Relaxed structures from a DFT study of an ordered monolayer of the phosphonic acid C18H39O3P (R-PO(OH)2 → RPO3H* + H*, R = octadecyl, H* on a surface anion) on bare Cu2O(111)

They can include metastable forms, forms that only their symmetry keeps from distorting, and reference structures, such as a clean host or a free molecule. Many lattices were held, and may come from another functional. Learned potentials proposed many of the starting structures, and made any amorphous part.

A slab (54 C, 32 Cu, 117 H, 25 O and 3 P atoms), relaxed in rev-vdW-DF2 with the first 24 atoms held:
231
Lattice="0 10.3618 0 -5.9824 0 0 0 0 54" pbc="T T F"
O -2.482 1.739 1
O -5.474 6.92 1
Cu -1.04 2.603 1.627
Cu -4.031 7.784 1.627
Cu -2.604 0.077 1.687
Cu -3.858 2.662 1.716
Cu -5.595 5.258 1.687
Cu -0.867 7.843 1.716
O -5.477 3.472 2.111
O -2.486 8.653 2.111
Cu -2.011 4.684 2.224
Cu -5.002 9.865 2.224
O -0.15 0.395 3.472
O -3.141 5.576 3.472
Cu -5.933 3.676 3.914
Cu -2.941 8.857 3.914
Cu -4.649 1.229 4.211
Cu -1.657 1.218 4.158
Cu -4.649 6.399 4.158
Cu -1.658 6.41 4.211
Cu -3.211 3.872 4.252
Cu -0.219 9.053 4.252
O -3.14 2.11 4.836
O -0.149 7.291 4.836
O -0.225 3.895 5.783
O -3.237 8.962 5.782
Cu -0.24 2.166 6.491
Cu -4.704 9.891 6.504
Cu -1.745 9.871 6.477
Cu -4.702 4.7 6.583
Cu -1.722 4.695 6.588
Cu -3.202 7.243 6.575
Cu -3.253 2.235 6.662
Cu -0.12 7.134 6.668
O -0.247 0.419 7.155
O -3.208 5.526 7.384
O -3.361 2.347 8.496
O -0.106 7.076 8.515
Cu -1.649 8.092 8.654
Cu -3.252 0.533 8.82
Cu -4.594 8.103 8.84
Cu -0.323 0.558 9.007
Cu -1.816 3.094 9.146
Cu -4.874 3.041 9.26
Cu -0.255 5.42 9.289
Cu -3.173 5.705 9.264
O -3.094 9.107 9.321
O -0.372 3.757 10.133
H -2.879 9.018 10.302
O -0.39 0.664 10.868
H -0.557 3.614 11.135
O -3.242 5.941 11.159
O -1.835 8.127 11.321
O -3.854 0.418 11.374
H -0.332 8.443 11.438
O -5.34 8.779 11.515
P -5.296 10.354 11.73
H -3.538 4.499 11.932
P -2.342 6.876 12.025
H -3.192 0.96 12.19
O -3.672 3.617 12.409
O -1.059 6.087 12.495
O -1.099 3.568 12.593
H -1.078 5.055 12.575
O -2.561 1.487 13.095
P -2.408 3.001 13.158
H -3.576 8.412 13.325
C -5.565 0.337 13.482
H -5.844 1.404 13.542
H -5.227 6.681 13.484
C -3.199 7.397 13.53
H -1.572 9.872 13.651
H -4.575 0.239 13.964
H -4.096 5.46 14.029
C -4.326 6.536 14.096
H -0.283 8.762 14.157
C -0.615 9.816 14.188
H -2.382 7.509 14.266
C -2.486 3.458 14.91
H -2.438 4.559 14.989
H -4.633 3.23 15.123
H -1.553 3.078 15.366
H -3.7 1.79 15.547
C -3.712 2.892 15.636
H -0.745 6.523 15.588
C -4.598 6.905 15.553
H -4.713 8.003 15.642
C -0.815 10.261 15.639
H -0.985 0.993 15.657
H -2.913 9.778 15.782
H -5.745 5.13 16.045
C -5.825 6.229 16.159
H -3.707 6.656 16.165
H -5.862 10.093 16.212
H -1.844 8.474 16.312
C -1.981 9.572 16.344
C -3.775 3.277 17.116
H -3.819 4.378 17.216
H -5.903 2.933 17.308
H -2.837 2.966 17.617
C -0.015 6.586 17.633
H -4.905 1.542 17.744
H -0.069 7.688 17.738
H -2.266 0.75 17.841
C -4.969 2.644 17.833
H -2.152 6.27 17.752
C -2.157 10.01 17.798
H -4.279 9.606 17.937
H -1.19 4.857 18.197
H -5.087 6.281 18.188
C -1.238 5.958 18.295
H -3.257 8.253 18.425
H -1.233 9.778 18.365
C -3.352 9.354 18.49
C -5.084 3.027 19.308
H -5.152 4.128 19.401
H -1.229 2.66 19.466
H -4.154 2.738 19.836
C -1.369 6.337 19.769
H -0.225 1.281 19.922
H -3.504 6.032 19.919
H -1.413 7.439 19.862
H -3.605 0.503 20.022
C -0.301 2.382 20.005
C -3.511 9.763 19.954
H -5.635 9.371 20.098
H -0.45 6.028 20.307
H -2.543 4.617 20.356
C -2.585 5.719 20.452
H -2.584 9.507 20.507
H -4.618 8.007 20.569
C -4.707 9.108 20.644
C -0.438 2.773 21.476
H -2.566 2.402 21.626
H -0.515 3.874 21.561
C -2.703 6.097 21.927
H -5.494 2.494 22.017
H -2.745 7.199 22.023
H -1.561 1.024 22.087
H -4.838 5.792 22.084
C -4.855 9.507 22.112
H -4.941 0.247 22.187
C -1.638 2.125 22.167
H -0.998 9.121 22.258
H -3.875 4.377 22.517
H -1.781 5.785 22.459
C -3.917 5.479 22.616
H -5.967 7.754 22.729
H -3.928 9.241 22.659
C -0.07 8.855 22.804
C -1.778 2.518 23.638
H -1.856 3.62 23.719
H -3.906 2.146 23.787
C -4.034 5.855 24.091
H -0.852 2.243 24.179
H -0.186 5.544 24.248
H -4.077 6.957 24.189
H -2.899 0.771 24.253
C -2.978 1.873 24.33
C -0.215 9.256 24.271
H -0.302 10.358 24.345
H -2.339 8.868 24.425
H -3.111 5.544 24.622
H -5.202 4.132 24.685
C -5.247 5.235 24.781
H -5.268 8.992 24.816
H -1.323 7.504 24.897
C -1.41 8.605 24.968
C -3.118 2.271 25.798
H -3.193 3.373 25.876
H -5.247 1.908 25.951
H -2.193 1.996 26.342
C -5.364 5.614 26.255
H -4.246 0.528 26.415
H -1.516 5.303 26.42
H -5.409 6.717 26.35
C -1.549 9.013 26.434
C -4.32 1.631 26.492
H -1.637 10.115 26.502
H -3.672 8.626 26.605
H -4.441 5.306 26.786
H -0.548 3.893 26.856
C -0.593 4.995 26.95
H -0.616 8.753 26.975
H -2.653 7.263 27.076
C -2.739 8.365 27.143
C -4.452 2.031 27.96
H -4.524 3.133 28.037
H -0.6 1.68 28.138
C -0.704 5.377 28.425
H -3.524 1.754 28.498
H -0.752 6.479 28.517
H -5.583 0.291 28.579
H -2.837 5.06 28.602
C -2.863 8.782 28.608
C -5.649 1.393 28.664
H -2.947 9.885 28.668
H -4.986 8.399 28.801
H -1.863 3.653 29.034
H -5.76 5.073 28.951
C -1.91 4.755 29.127
H -1.926 8.523 29.14
H -3.965 7.042 29.282
C -4.048 8.144 29.334
C -5.755 1.783 30.137
H -5.817 2.885 30.223
H -1.903 1.486 30.384
C -2.018 5.138 30.604
H -0.931 0.052 30.725
H -4.818 1.496 30.654
H -2.07 6.238 30.692
H -4.165 4.81 30.803
C -4.163 8.582 30.795
H -4.241 9.684 30.835
C -0.96 1.15 30.86
H -0.316 8.188 31.011
H -1.09 4.837 31.126
H -3.176 3.405 31.251
C -3.225 4.505 31.294
H -3.226 8.328 31.325
C -5.35 7.952 31.523
H -5.26 6.855 31.556
C -0.999 1.475 32.354
H -3.291 4.798 32.354
H -1.007 2.572 32.488
H -3.149 1.225 32.64
H -5.43 8.316 32.56
H -0.063 1.117 32.823
H -2.197 10.122 32.973
C -2.201 0.859 33.07
H -2.205 1.103 34.143

A slab (54 C, 32 Cu, 117 H, 25 O and 3 P atoms), relaxed in rev-vdW-DF2 with the first 24 atoms held:
231
Lattice="0 10.3618 0 -5.9824 0 0 0 0 54" pbc="T T F"
O -2.482 1.739 1
O -5.474 6.92 1
Cu -1.04 2.603 1.627
Cu -4.031 7.784 1.627
Cu -2.604 0.077 1.687
Cu -3.858 2.662 1.716
Cu -5.595 5.258 1.687
Cu -0.867 7.843 1.716
O -5.477 3.472 2.111
O -2.486 8.653 2.111
Cu -2.011 4.684 2.224
Cu -5.002 9.865 2.224
O -0.15 0.395 3.472
O -3.141 5.576 3.472
Cu -5.933 3.676 3.914
Cu -2.941 8.857 3.914
Cu -4.649 1.229 4.211
Cu -1.657 1.218 4.158
Cu -4.649 6.399 4.158
Cu -1.658 6.41 4.211
Cu -3.211 3.872 4.252
Cu -0.219 9.053 4.252
O -3.14 2.11 4.836
O -0.149 7.291 4.836
O -0.224 3.856 5.785
O -3.229 8.993 5.783
Cu -0.244 2.139 6.532
Cu -4.691 9.892 6.548
Cu -1.741 9.87 6.511
Cu -4.713 4.691 6.565
Cu -1.716 4.678 6.563
Cu -3.188 7.278 6.559
Cu -3.272 2.152 6.67
Cu -0.116 7.187 6.664
O -0.243 0.393 7.207
O -3.206 5.542 7.3
O -3.401 2.223 8.504
O -0.079 7.157 8.504
Cu -1.625 8.124 8.767
Cu -4.548 8.116 8.907
Cu -3.284 0.44 8.989
Cu -0.435 0.578 9.048
Cu -1.841 3.06 9.02
Cu -4.925 2.994 9.173
Cu -0.254 5.463 9.181
Cu -3.088 5.75 9.157
O -3.058 9.029 9.548
O -0.41 3.797 9.992
H -2.939 8.9 10.556
O -0.616 0.745 10.902
H -0.628 3.673 11
O -3.113 5.862 11.031
O -4.105 0.374 11.383
H -3.55 4.43 11.643
O -5.743 8.826 11.625
H -0.739 8.555 11.718
P -5.55 0.045 11.782
O -2.352 8.217 11.881
O -3.737 3.562 12.138
H -3.31 0.963 12.178
P -2.709 6.783 12.226
O -1.175 3.603 12.403
H -1.246 5.172 12.72
H -4.956 7.112 12.798
O -2.634 1.488 12.945
P -2.48 3.01 12.945
O -1.424 6.157 12.924
H -4.369 5.542 13.329
C -4.127 6.62 13.332
C -5.746 0.438 13.537
H -0.018 1.511 13.586
H -1.742 9.958 13.843
H -4.732 0.332 13.964
H -0.419 8.899 14.345
C -0.759 9.949 14.334
C -2.56 3.539 14.671
H -2.57 4.642 14.691
C -4.069 7.111 14.783
H -4.065 8.216 14.814
H -4.679 3.241 15.013
H -0.223 6.85 15.005
H -1.59 3.239 15.114
H -3.134 6.783 15.277
H -3.67 1.852 15.435
C -3.716 2.955 15.477
H -5.26 5.45 15.475
C -5.286 6.556 15.542
C -0.895 0.101 15.769
H -1.08 1.192 15.751
H -2.98 9.975 16.033
H -5.916 10.331 16.305
H -1.878 8.687 16.528
C -2.018 9.785 16.551
C -3.69 3.408 16.935
H -3.752 4.512 16.989
C -5.406 6.959 17.01
H -1.549 6.555 17.141
H -5.494 8.059 17.092
H -5.789 3.031 17.27
H -2.713 3.139 17.386
H -0.529 5.195 17.61
H -4.479 6.688 17.555
H -4.736 1.681 17.698
C -4.819 2.784 17.747
C -0.624 6.295 17.694
H -2.239 0.992 18.029
C -2.125 10.253 18.002
H -4.234 9.833 18.231
H -1.174 10.037 18.529
H -3.18 8.5 18.704
C -3.285 9.601 18.754
C -4.852 3.222 19.207
C -0.793 6.68 19.165
H -0.899 7.779 19.247
H -4.941 4.324 19.266
H -2.914 6.253 19.302
H -0.973 2.807 19.465
H -3.888 2.971 19.692
H -5.848 6.428 19.717
H -1.877 4.904 19.772
C -1.983 6.004 19.849
H -5.898 1.47 19.919
C -0.017 2.571 19.974
C -3.403 10.028 20.216
H -3.505 0.767 20.275
H -5.519 9.616 20.407
H -2.461 9.786 20.747
H -4.479 8.265 20.86
C -4.577 9.366 20.935
C -2.136 6.402 21.319
C -0.11 2.997 21.435
H -2.242 7.502 21.391
H -0.213 4.097 21.497
H -4.255 5.979 21.491
H -2.218 2.569 21.634
H -1.201 6.158 21.861
H -5.142 2.755 21.952
H -3.212 4.631 21.954
C -3.315 5.731 22.026
H -1.166 1.231 22.096
C -1.273 2.331 22.163
C -4.706 9.763 22.405
H -4.8 0.501 22.484
H -0.843 9.358 22.578
H -3.768 9.505 22.937
H -5.794 7.997 23.024
C -5.888 9.097 23.108
C -3.449 6.135 23.495
C -1.399 2.74 23.626
H -3.552 7.235 23.567
H -1.508 3.839 23.697
H -5.566 5.716 23.685
H -3.51 2.307 23.798
H -2.509 5.889 24.028
H -4.522 4.368 24.139
H -0.457 2.498 24.158
C -4.623 5.468 24.213
H -2.46 0.965 24.259
C -2.57 2.064 24.333
C -0.034 9.484 24.581
H -0.126 0.222 24.666
H -2.154 9.084 24.76
H -5.078 9.222 25.11
H -1.126 7.718 25.195
C -1.215 8.818 25.285
C -4.749 5.869 25.683
C -2.705 2.463 25.799
H -4.852 6.968 25.758
H -2.817 3.562 25.874
H -0.881 5.443 25.874
H -4.816 2.028 25.975
H -3.806 5.621 26.211
H -1.763 2.222 26.332
H -5.815 4.097 26.323
H -3.765 0.684 26.426
C -5.92 5.196 26.401
C -3.874 1.783 26.505
C -1.336 9.2 26.76
H -1.424 10.3 26.849
H -3.456 8.808 26.949
H -0.396 8.932 27.283
H -2.431 7.436 27.374
C -2.516 8.536 27.468
C -0.065 5.591 27.872
C -3.999 2.178 27.973
H -0.172 6.69 27.953
H -4.102 3.278 28.051
H -2.179 5.164 28.055
H -0.13 1.767 28.177
H -5.105 5.343 28.4
H -3.054 1.929 28.498
H -1.131 3.813 28.492
H -5.071 0.407 28.602
C -1.236 4.911 28.582
C -5.166 1.506 28.691
C -2.627 8.914 28.945
H -2.699 10.015 29.038
H -4.752 8.549 29.135
H -1.689 8.631 29.464
H -3.744 7.164 29.562
C -3.815 8.265 29.654
C -1.369 5.287 30.058
C -5.265 1.891 30.166
H -3.49 4.914 30.225
H -1.458 6.386 30.153
H -5.338 2.992 30.255
H -1.406 1.569 30.409
H -2.483 3.522 30.617
H -0.437 5.014 30.592
H -4.322 1.611 30.677
C -2.559 4.617 30.745
H -0.421 0.147 30.756
C -0.462 1.244 30.888
C -3.923 8.646 31.131
H -3.971 9.747 31.218
H -0.088 8.319 31.331
H -2.994 8.345 31.652
H -5.083 6.919 31.797
C -5.131 8.02 31.826
C -2.672 4.954 32.23
C -0.509 1.575 32.38
H -2.774 6.041 32.386
H -0.474 2.673 32.508
H -2.67 1.429 32.637
H -3.545 4.465 32.691
H -1.776 4.625 32.781
H -5.578 1.183 32.865
H -5.198 8.326 32.882
H -1.796 10.28 32.978
C -1.747 1.015 33.078
H -1.754 1.256 34.152

A slab (54 C, 32 Cu, 117 H, 25 O and 3 P atoms), relaxed in rev-vdW-DF2 with the first 24 atoms held:
231
Lattice="0 10.3618 0 -5.9824 0 0 0 0 54" pbc="T T F"
O -2.482 1.739 1
O -5.474 6.92 1
Cu -1.04 2.603 1.627
Cu -4.031 7.784 1.627
Cu -2.604 0.077 1.687
Cu -3.858 2.662 1.716
Cu -5.595 5.258 1.687
Cu -0.867 7.843 1.716
O -5.477 3.472 2.111
O -2.486 8.653 2.111
Cu -2.011 4.684 2.224
Cu -5.002 9.865 2.224
O -0.15 0.395 3.472
O -3.141 5.576 3.472
Cu -5.933 3.676 3.914
Cu -2.941 8.857 3.914
Cu -4.649 1.229 4.211
Cu -1.657 1.218 4.158
Cu -4.649 6.399 4.158
Cu -1.658 6.41 4.211
Cu -3.211 3.872 4.252
Cu -0.219 9.053 4.252
O -3.14 2.11 4.836
O -0.149 7.291 4.836
O -0.218 3.847 5.786
O -3.226 8.974 5.789
Cu -4.708 9.868 6.523
Cu -1.742 9.853 6.534
Cu -0.225 2.142 6.556
Cu -4.704 4.68 6.557
Cu -1.705 4.683 6.566
Cu -3.218 7.275 6.606
Cu -3.195 2.172 6.662
Cu -0.183 7.184 6.67
O -0.24 0.392 7.216
O -3.208 5.526 7.311
O -3.219 2.213 8.496
O -0.203 7.103 8.505
Cu -3.183 0.385 8.748
Cu -5.936 0.213 9.042
Cu -4.645 8.022 9.002
Cu -1.685 8.075 8.972
Cu -1.653 3.012 9.051
Cu -4.763 2.952 9.171
Cu -3.215 5.349 9.171
Cu -0.243 5.414 9.22
O -3.153 9.059 9.566
O -0.23 3.737 10.037
H -3.255 9.215 10.551
O -5.649 10.251 10.832
H -0.441 3.679 11.06
O -3.276 5.181 11.069
O -4.895 7.153 11.291
O -1.931 1.351 11.644
H -2.576 0.573 11.832
H -3.438 3.994 11.823
O -2.366 7.37 11.829
P -3.693 6.463 11.865
H -2.629 8.29 12.118
O -3.542 9.771 12.18
P -5.042 10.185 12.216
O -3.472 3.167 12.487
O -0.929 3.528 12.458
H -4.675 2.007 12.644
P -2.025 2.528 12.69
H -0.074 8.14 12.827
O -5.157 1.204 13
H -1.119 9.551 12.998
C -0.116 9.16 13.239
C -3.818 6.094 13.64
H -5.205 4.436 13.839
H -5.981 6.007 13.788
H -2.929 5.489 13.901
H -3.654 7.085 14.107
H -2.315 0.715 14.156
C -5.101 5.473 14.191
C -2.083 1.779 14.337
H -1.052 1.814 14.729
H -4.07 2.491 14.845
C -5.919 9.193 14.759
H -2.065 8.999 15.028
H -1.197 7.468 15.105
H -4.985 8.681 15.057
H -5.829 10.235 15.113
C -3.099 2.333 15.341
C -1.143 8.526 15.424
H -2.771 3.316 15.721
C -5.119 5.511 15.723
H -1.281 5.278 15.902
H -0.373 3.767 16.028
H -3.489 0.346 16.079
H -4.204 5.024 16.114
H -5.068 6.561 16.07
C -0.362 4.832 16.333
C -3.295 1.353 16.499
H -5.38 1.789 16.845
C -1.173 8.606 16.946
H -2.355 1.263 17.08
H -3.323 8.464 17.095
H -2.491 6.91 17.192
H -1.119 9.666 17.263
C -4.442 1.724 17.433
H -0.275 8.114 17.368
C -2.432 7.964 17.526
H -4.271 2.733 17.851
C -0.421 4.924 17.86
H -2.563 4.662 18.024
H -4.771 10.073 18.147
H -1.636 3.163 18.163
H -0.414 5.987 18.165
H -5.483 4.484 18.29
C -1.642 4.228 18.463
C -4.628 0.724 18.571
H -0.752 1.091 18.902
C -2.514 8.018 19.048
H -3.696 0.675 19.168
H -4.666 7.844 19.174
H -3.813 6.301 19.256
H -2.478 9.072 19.383
C -5.797 1.059 19.493
H -1.619 7.53 19.482
C -3.771 7.351 19.603
H -5.659 2.077 19.902
C -1.722 4.319 19.987
H -3.864 4.045 20.124
H -0.117 9.412 20.236
H -2.932 2.548 20.255
H -1.728 5.381 20.296
H -0.805 3.883 20.429
C -5.964 0.07 20.644
C -2.946 3.61 20.568
H -2.086 0.44 20.981
C -3.857 7.389 21.127
H -5.027 0.039 21.235
H -5.139 5.658 21.336
H -0.024 7.194 21.255
H -3.828 8.44 21.47
C -1.147 0.408 21.57
H -2.957 6.905 21.556
C -5.106 6.709 21.682
H -1.006 1.428 21.974
C -3.042 3.684 22.091
H -5.185 3.406 22.208
H -4.252 1.909 22.337
H -1.448 8.765 22.32
H -3.051 4.743 22.411
H -2.128 3.245 22.538
C -4.27 2.969 22.656
C -1.312 9.785 22.724
H -3.417 10.157 23.063
C -5.188 6.748 23.206
H -1.355 6.548 23.341
H -0.374 9.757 23.315
H -0.484 5.015 23.425
H -5.161 7.8 23.547
H -4.286 6.267 23.633
C -2.477 10.126 23.65
C -0.452 6.067 23.767
H -2.336 0.785 24.053
C -4.373 3.038 24.179
H -0.535 2.759 24.291
H -5.584 1.262 24.422
H -2.778 8.122 24.405
H -4.384 4.096 24.501
H -3.461 2.599 24.628
C -5.602 2.322 24.74
C -2.641 9.143 24.807
H -4.747 9.51 25.148
C -0.53 6.11 25.291
H -2.678 5.912 25.434
H -1.704 9.116 25.397
H -1.808 4.378 25.519
H -0.501 7.164 25.629
H -5.608 5.631 25.718
C -3.806 9.484 25.734
C -1.775 5.431 25.858
H -3.667 0.145 26.132
C -5.704 2.393 26.263
H -1.866 2.115 26.384
H -0.933 0.617 26.515
H -4.097 7.482 26.499
H -5.714 3.452 26.582
H -4.791 1.955 26.711
C -0.949 1.679 26.83
C -3.965 8.506 26.896
H -0.09 8.857 27.244
C -1.849 5.478 27.384
H -3.997 5.28 27.526
H -3.025 8.486 27.483
H -3.126 3.747 27.609
H -1.82 6.532 27.72
H -0.944 5 27.809
C -5.128 8.847 27.825
C -3.094 4.799 27.951
H -4.996 9.877 28.209
C -1.042 1.757 28.353
H -3.186 1.494 28.489
H -5.398 6.854 28.618
H -2.263 10.353 28.631
H -1.044 2.818 28.665
H -0.128 1.317 28.797
C -2.269 1.056 28.934
C -5.269 7.884 29.001
H -1.396 8.206 29.369
C -3.173 4.84 29.477
H -5.32 4.665 29.618
H -4.324 7.878 29.578
H -4.47 3.122 29.654
H -3.145 5.892 29.818
H -2.272 4.36 29.906
C -0.444 8.227 29.937
C -4.426 4.16 30.03
H -0.325 9.268 30.294
C -2.355 1.15 30.458
H -4.522 0.975 30.643
H -2.32 2.212 30.757
H -0.66 6.251 30.784
H -3.655 9.787 30.753
H -1.455 0.684 30.901
C -3.609 0.491 31.029
C -0.556 7.292 31.141
H -2.684 7.579 31.525
C -4.495 4.161 31.556
H -5.591 7.327 31.712
H -5.421 3.687 31.921
H -3.644 3.613 31.994
H -4.465 5.189 31.953
H -3.639 0.553 32.129
C -1.723 7.634 32.065
H -1.629 8.657 32.465
H -1.782 6.942 32.919

A slab (32 Cu and 16 O atoms), relaxed in rev-vdW-DF2 with the first 24 atoms held:
48
Lattice="0 10.3618 0 -5.9824 0 0 0 0 54" pbc="T T F"
O -2.482 1.739 1
O -5.474 6.92 1
Cu -1.04 2.603 1.627
Cu -4.031 7.784 1.627
Cu -2.604 0.077 1.687
Cu -3.858 2.662 1.716
Cu -5.595 5.258 1.687
Cu -0.867 7.843 1.716
O -5.477 3.472 2.111
O -2.486 8.653 2.111
Cu -2.011 4.684 2.224
Cu -5.002 9.865 2.224
O -0.15 0.395 3.472
O -3.141 5.576 3.472
Cu -5.933 3.676 3.914
Cu -2.941 8.857 3.914
Cu -4.649 1.229 4.211
Cu -1.657 1.218 4.158
Cu -4.649 6.399 4.158
Cu -1.658 6.41 4.211
Cu -3.211 3.872 4.252
Cu -0.219 9.053 4.252
O -3.14 2.11 4.836
O -0.149 7.291 4.836
O -0.329 3.841 5.751
O -3.132 9.041 5.773
Cu -0.188 2.085 6.382
Cu -3.233 7.28 6.392
Cu -4.841 4.718 6.491
Cu -1.828 4.701 6.453
Cu -4.585 9.93 6.517
Cu -1.613 9.883 6.46
Cu -3.335 2.237 6.694
Cu -0.053 7.413 6.696
O -0.125 0.379 7.189
O -3.328 5.559 7.156
O -3.574 2.426 8.555
O -5.867 7.577 8.559
Cu -0.796 1.296 8.723
Cu -2.672 6.406 8.735
Cu -3.188 0.661 9.029
Cu -5.178 3.247 9.04
Cu -4.261 8.398 9.032
Cu -2.045 3.347 9.103
Cu -0.276 5.829 9.063
Cu -1.426 8.492 9.08
O -2.881 9.372 9.728
O -0.579 4.186 9.778

A slab (18 C, 16 Cu, 39 H, 11 O and 1 P atoms), relaxed in rev-vdW-DF2 with the first 12 atoms held:
85
Lattice="2.9912 -5.1809 0 2.9912 5.1809 0 0 0 54" pbc="T T F"
O 3.5 1.739 1
Cu 1.951 -2.578 1.627
Cu 3.378 0.077 1.687
Cu 2.124 2.662 1.716
O 3.496 -1.709 2.111
Cu 0.98 -0.497 2.224
O 2.842 -4.786 3.472
Cu 3.041 -1.505 3.914
Cu 1.334 1.229 4.211
Cu 4.325 1.218 4.158
Cu 2.772 3.872 4.252
O 2.842 2.11 4.836
O 2.759 -1.358 5.783
Cu 1.283 -0.489 6.544
Cu 4.244 -0.499 6.547
Cu 2.775 -3.063 6.561
Cu 2.813 2.077 6.669
O 5.756 0.375 7.244
O 2.763 2.059 8.508
Cu 2.75 0.259 8.914
Cu 4.198 -2.253 8.971
Cu 5.703 0.24 9.1
Cu 4.275 2.929 9.098
O 2.769 -1.39 9.8
H 3.034 -1.148 10.827
O 5.782 0 10.933
H 2.003 -2.9 12.137
O 3.545 -0.782 12.051
P 4.797 0.084 12.105
O 4.275 1.618 12.232
H 1.55 0.801 12.988
H 3.16 3.89 13.46
C 5.743 -0.273 13.593
C 0.884 0.736 13.867
H 3.44 -3.437 14.016
H 5.03 -0.317 14.437
H 3.397 1.608 14.597
H 2.216 -0.608 14.908
C 1.708 0.358 15.099
C 2.745 1.418 15.47
H 2.227 2.377 15.672
H 1.032 0.186 15.96
H 2.336 -2.957 16.137
H 4.087 0.06 16.498
C 3.599 1.04 16.678
C 4.666 2.08 17.015
H 4.181 3.062 17.186
H 2.945 0.886 17.559
H 4.25 -2.279 17.699
H 3.009 -4.449 18.06
C 2.521 -3.469 18.232
C 3.585 -2.426 18.572
H 3.097 -1.446 18.744
H 4.849 1.566 19.108
H 3.18 3.548 19.25
H 1.91 1.4 19.631
C 1.435 2.387 19.794
C 2.513 3.419 20.125
H 5.028 -0.774 20.287
H 3.761 -2.923 20.672
H 2.09 -0.94 20.818
H 3.835 2.069 21.182
C 3.35 3.052 21.35
C 1.426 -1.089 21.692
H 0.938 -0.109 21.867
H 2.681 2.911 22.221
H 4.008 -0.285 22.395
H 2.748 -2.447 22.737
C 2.266 -1.465 22.911
C 3.334 -0.43 23.263
H 2.852 0.553 23.433
H 1.598 -1.612 23.782
H 2.909 -4.802 23.985
H 4.645 -1.792 24.315
C 4.163 -0.81 24.489
C 5.232 0.221 24.854
H 4.748 1.199 25.044
H 3.489 -0.955 25.356
H 1.841 1.036 25.586
H 3.566 4.034 25.877
C 3.08 5.009 26.071
C 1.149 0.87 26.429
H 3.675 -3.34 26.665
H 5.401 -0.336 26.935
H 1.749 0.562 27.3

A slab (18 C, 16 Cu, 39 H, 11 O and 1 P atoms), relaxed in rev-vdW-DF2 with the first 12 atoms held:
85
Lattice="2.9912 -5.1809 0 2.9912 5.1809 0 0 0 54" pbc="T T F"
O 3.5 1.739 1
Cu 1.951 -2.578 1.627
Cu 3.378 0.077 1.687
Cu 2.124 2.662 1.716
O 3.496 -1.709 2.111
Cu 0.98 -0.497 2.224
O 2.842 -4.786 3.472
Cu 3.041 -1.505 3.914
Cu 1.334 1.229 4.211
Cu 4.325 1.218 4.158
Cu 2.772 3.872 4.252
O 2.842 2.11 4.836
O 2.766 -1.344 5.783
Cu 1.283 -0.484 6.539
Cu 4.254 -0.495 6.549
Cu 2.777 -3.052 6.56
Cu 2.811 2.083 6.67
O 5.76 0.381 7.243
O 2.772 2.106 8.507
Cu 4.213 -2.159 8.925
Cu 1.321 -2.169 8.958
Cu 2.825 -4.76 9.103
Cu 2.779 0.37 9.132
O 2.771 -1.358 9.816
H 2.765 -1.68 10.827
O 2.879 -4.823 10.952
O 1.998 1.473 11.773
P 3.381 -3.838 12.016
H 2.351 2.368 11.955
O 2.765 -2.448 12.067
H 4.276 -0.401 13.025
H 0.837 -0.434 13.498
C 3.199 -4.709 13.582
C 4.734 0.101 13.896
H 4.145 1.024 14.06
H 0.644 1.098 14.381
H 2.721 -1.674 14.585
H 2.223 3.449 14.937
C 4.626 -0.809 15.12
C 3.186 -1.189 15.465
H 2.6 -0.267 15.652
H 5.101 -0.32 15.993
H 4.186 2.159 16.147
H 3.688 -3.021 16.508
C 3.083 -2.109 16.682
C 1.649 -2.514 17.021
H 1.04 -1.603 17.188
H 3.541 -1.612 17.56
H 2.653 0.839 17.709
H 5.149 0.849 18.081
C 4.538 1.758 18.246
C 3.104 1.35 18.583
H 2.492 2.259 18.747
H 1.998 -2.912 19.119
H 1.119 -0.481 19.269
H 3.615 -0.467 19.644
C 3.002 0.442 19.808
C 1.568 0.03 20.143
H 0.955 0.938 20.308
H 3.451 0.953 20.682
H 2.574 3.38 20.834
H 2.082 -1.787 21.202
C 1.469 -0.879 21.367
C 3.028 3.89 21.707
H 5.406 -0.383 21.877
H 1.92 -0.368 22.241
H 4.035 -3.123 22.415
H 3.546 2.07 22.759
C 2.935 2.979 22.931
C 1.505 2.568 23.283
H 3.886 -1.704 23.456
H 3.394 3.487 23.8
H 5.502 0.754 24.009
H 2.028 0.748 24.33
C 1.423 1.658 24.509
C 2.987 -3.928 24.877
H 2.384 -3.019 25.069
H 1.892 2.166 25.374
H 3.982 -0.59 25.602
H 0.524 -0.577 25.901
C 2.909 -4.852 26.093
C 4.469 -0.073 26.447
H 3.856 0.812 26.686
H 3.38 -4.351 26.959
H 4.437 -0.749 27.316
